Relaxed crystal structures

Nb3Te2 (I4/mmm), relaxed in vdW-DF-cx:
{"group": "I4/mmm", "cell": {"a": 3.48, "c": 18.116}, "sites": [["Nb", "2a", 0, 0, 0], ["Nb", "4e", 0, 0, 0.4177], ["Te", "4e", 0, 0, 0.1653]]}

Ta3Se2 (I4/mmm), relaxed in vdW-DF-cx:
{"group": "I4/mmm", "cell": {"a": 3.369, "c": 16.743}, "sites": [["Ta", "2a", 0, 0, 0], ["Ta", "4e", 0, 0, 0.4078], ["Se", "4e", 0, 0, 0.1678]]}

Nb3Se2 (I4/mmm), relaxed in vdW-DF-cx:
{"group": "I4/mmm", "cell": {"a": 3.387, "c": 16.611}, "sites": [["Nb", "2a", 0, 0, 0], ["Nb", "4e", 0, 0, 0.406], ["Se", "4e", 0, 0, 0.1672]]}

Ta3Te2 (I4/mmm), relaxed in vdW-DF-cx:
{"group": "I4/mmm", "cell": {"a": 3.464, "c": 18.241}, "sites": [["Ta", "2a", 0, 0, 0], ["Ta", "4e", 0, 0, 0.4191], ["Te", "4e", 0, 0, 0.1654]]}

Hf3Te2 (I4/mmm), relaxed in vdW-DF-cx:
{"group": "I4/mmm", "cell": {"a": 3.668, "c": 17.763}, "sites": [["Hf", "2a", 0, 0, 0], ["Hf", "4e", 0, 0, 0.4047], ["Te", "4e", 0, 0, 0.1702]]}

Hf3Se2 (I4/mmm), relaxed in vdW-DF-cx:
{"group": "I4/mmm", "cell": {"a": 3.536, "c": 16.374}, "sites": [["Hf", "2a", 0, 0, 0], ["Hf", "4e", 0, 0, 0.3907], ["Se", "4e", 0, 0, 0.1736]]}
